Relaxed structures from a DFT study of the etch step (*Si)2(*SiH)SiH + HBr(g) → (*Si)2(*SiH)SiBr + H2(g) (HBr replacing H) on Si(100)-(2×1), with one H on each dimer atom

They can include metastable forms and reference structures, such as a clean host or a free molecule. Learned potentials proposed many of the starting structures, and made any amorphous part.

A slab (BrH25Si56), relaxed in r2SCAN+rVV10 with the first 32 atoms held:
82
Lattice="10.8715 0 0 0 10.8715 0 0 0 27.5" pbc="T T F"
H 0.806 0.806 6.005
H 6.239 0.804 6
H 1.912 1.912 6.005
H 7.35 1.914 6
H 3.524 3.524 6.005
H 8.957 3.522 6
H 4.63 4.63 6.005
H 10.068 4.632 6
H 0.804 6.239 6
H 6.242 6.242 6.005
H 7.348 7.348 6.005
H 1.914 7.35 6
H 3.522 8.957 6
H 8.959 8.959 6.005
H 4.632 10.068 6
H 10.066 10.066 6.005
Si 0 0 6.928
Si 5.436 0 6.928
Si 2.718 2.718 6.928
Si 8.154 2.718 6.928
Si 0 5.436 6.928
Si 5.436 5.436 6.928
Si 2.718 8.154 6.928
Si 8.154 8.154 6.928
Si 4.077 1.359 8.287
Si 9.513 1.359 8.287
Si 1.359 4.077 8.287
Si 6.795 4.077 8.287
Si 4.077 6.795 8.287
Si 9.513 6.795 8.287
Si 1.359 9.513 8.287
Si 6.795 9.513 8.287
Si 8.132 0.023 9.643
Si 5.459 2.695 9.643
Si 10.849 2.74 9.643
Si 8.176 5.413 9.643
Si 2.695 5.46 9.643
Si 0.024 8.131 9.643
Si 5.411 8.177 9.643
Si 2.741 10.847 9.643
Si 1.358 1.355 10.917
Si 4.077 4.079 10.917
Si 6.793 6.795 10.917
Si 9.515 9.514 10.918
Si 6.794 1.358 11.083
Si 9.513 4.077 11.082
Si 1.362 6.798 11.085
Si 4.074 9.511 11.086
Si 2.719 2.716 12.227
Si 5.435 5.437 12.236
Si 8.153 8.154 12.228
Si 0.004 10.867 12.239
Si 8.155 2.716 12.481
Si -0.001 5.44 12.48
Si 2.716 8.156 12.495
Si 5.434 10.869 12.483
Si 9.588 1.282 13.724
Si 3.997 1.433 13.721
Si 1.428 3.997 13.714
Si 6.723 4.153 13.722
Si 4.159 6.725 13.734
Si 9.436 6.874 13.719
Si 6.872 9.435 13.721
Si 1.282 9.588 13.744
Si 2.209 0.517 14.95
Si 0.503 2.215 14.941
Si 4.938 3.215 14.937
Si 3.232 4.91 14.919
Si 7.654 5.94 14.94
Si 5.957 7.645 14.948
Si 10.354 8.661 14.949
Si 8.656 10.366 14.942
H 2.592 0.167 16.347
H 0.127 2.602 16.333
H 5.302 2.847 16.337
H 2.846 5.254 16.331
H 8.035 5.562 16.333
H 5.6 8.024 16.345
H 10.707 8.276 16.345
H 8.274 10.744 16.335
H 2.804 6.949 17.035
Br 2.728 8.196 17.728

A slab (BrH25Si56), relaxed in r2SCAN+rVV10 with the first 32 atoms held:
82
Lattice="10.8715 0 0 0 10.8715 0 0 0 27.5" pbc="T T F"
H 0.806 0.806 6.005
H 6.239 0.804 6
H 1.912 1.912 6.005
H 7.35 1.914 6
H 3.524 3.524 6.005
H 8.957 3.522 6
H 4.63 4.63 6.005
H 10.068 4.632 6
H 0.804 6.239 6
H 6.242 6.242 6.005
H 7.348 7.348 6.005
H 1.914 7.35 6
H 3.522 8.957 6
H 8.959 8.959 6.005
H 4.632 10.068 6
H 10.066 10.066 6.005
Si 0 0 6.928
Si 5.436 0 6.928
Si 2.718 2.718 6.928
Si 8.154 2.718 6.928
Si 0 5.436 6.928
Si 5.436 5.436 6.928
Si 2.718 8.154 6.928
Si 8.154 8.154 6.928
Si 4.077 1.359 8.287
Si 9.513 1.359 8.287
Si 1.359 4.077 8.287
Si 6.795 4.077 8.287
Si 4.077 6.795 8.287
Si 9.513 6.795 8.287
Si 1.359 9.513 8.287
Si 6.795 9.513 8.287
Si 8.13 0.023 9.643
Si 5.459 2.694 9.644
Si 10.849 2.741 9.643
Si 8.178 5.412 9.643
Si 2.695 5.458 9.644
Si 0.023 8.13 9.643
Si 5.412 8.178 9.643
Si 2.741 10.849 9.643
Si 1.36 1.359 10.918
Si 4.075 4.075 10.919
Si 6.796 6.796 10.914
Si 9.512 9.512 10.916
Si 6.794 1.359 11.085
Si 9.514 4.077 11.084
Si 1.359 6.793 11.084
Si 4.077 9.514 11.084
Si -0.001 -0.001 12.23
Si 2.719 2.715 12.238
Si 5.438 5.436 12.227
Si 8.154 8.154 12.232
Si 5.435 0 12.489
Si 8.155 2.717 12.484
Si 0 5.435 12.487
Si 2.716 8.157 12.483
Si 9.591 1.282 13.722
Si 3.998 1.433 13.735
Si 1.43 3.994 13.73
Si 6.72 4.156 13.72
Si 4.16 6.726 13.717
Si 9.436 6.873 13.726
Si 6.873 9.436 13.726
Si 1.282 9.593 13.723
Si 4.939 3.223 14.945
Si 3.235 4.927 14.921
Si 7.648 5.942 14.944
Si 5.947 7.647 14.945
Si 10.365 8.663 14.943
Si 8.663 10.366 14.944
Si 2.209 0.502 14.956
Si 0.503 2.205 14.954
H 2.586 0.103 16.341
H 0.105 2.587 16.339
H 5.323 2.863 16.34
H 2.861 5.33 16.318
H 8.024 5.561 16.338
H 5.562 8.022 16.338
H 10.745 8.285 16.337
H 8.285 10.745 16.337
H 2.794 3.967 17.649
Br 2.694 2.833 18.51

A slab (BrH23Si56), relaxed in r2SCAN+rVV10 with the first 32 atoms held:
80
Lattice="10.8715 0 0 0 10.8715 0 0 0 27.5" pbc="T T F"
H 0.806 0.806 6.005
H 6.239 0.804 6
H 1.912 1.912 6.005
H 7.35 1.914 6
H 3.524 3.524 6.005
H 8.957 3.522 6
H 4.63 4.63 6.005
H 10.068 4.632 6
H 0.804 6.239 6
H 6.242 6.242 6.005
H 7.348 7.348 6.005
H 1.914 7.35 6
H 3.522 8.957 6
H 8.959 8.959 6.005
H 4.632 10.068 6
H 10.066 10.066 6.005
Si 0 0 6.928
Si 5.436 0 6.928
Si 2.718 2.718 6.928
Si 8.154 2.718 6.928
Si 0 5.436 6.928
Si 5.436 5.436 6.928
Si 2.718 8.154 6.928
Si 8.154 8.154 6.928
Si 4.077 1.359 8.287
Si 9.513 1.359 8.287
Si 1.359 4.077 8.287
Si 6.795 4.077 8.287
Si 4.077 6.795 8.287
Si 9.513 6.795 8.287
Si 1.359 9.513 8.287
Si 6.795 9.513 8.287
Si 8.131 0.023 9.644
Si 5.46 2.693 9.643
Si 10.848 2.742 9.644
Si 8.176 5.413 9.642
Si 2.694 5.46 9.643
Si 0.022 8.131 9.643
Si 5.412 8.177 9.644
Si 2.741 10.849 9.643
Si 1.358 1.358 10.917
Si 4.078 4.076 10.914
Si 6.795 6.795 10.917
Si 9.512 9.513 10.919
Si 6.795 1.358 11.086
Si 9.51 4.077 11.083
Si 1.358 6.796 11.083
Si 4.077 9.515 11.083
Si 0.001 -0.001 12.235
Si 2.723 2.715 12.23
Si 5.438 5.43 12.231
Si 8.154 8.153 12.235
Si 8.156 2.717 12.487
Si 10.865 5.44 12.482
Si 2.714 8.16 12.482
Si 5.437 10.869 12.487
Si 9.592 1.282 13.728
Si 4.001 1.432 13.728
Si 1.423 3.994 13.712
Si 6.721 4.153 13.728
Si 4.159 6.73 13.712
Si 9.435 6.873 13.731
Si 6.871 9.433 13.728
Si 1.281 9.59 13.731
Si 2.212 0.508 14.95
Si 4.932 3.222 14.943
Si 3.227 4.926 14.898
Si 7.646 5.942 14.95
Si 8.662 10.363 14.947
Si 0.509 2.211 14.95
Si 5.942 7.644 14.951
Si 10.365 8.66 14.952
H 2.592 0.131 16.343
H 0.13 2.599 16.34
H 8.026 5.562 16.342
H 5.553 8.023 16.34
H 10.742 8.283 16.346
H 8.281 10.744 16.339
H 5.279 2.874 16.352
Br 2.62 5.528 16.984
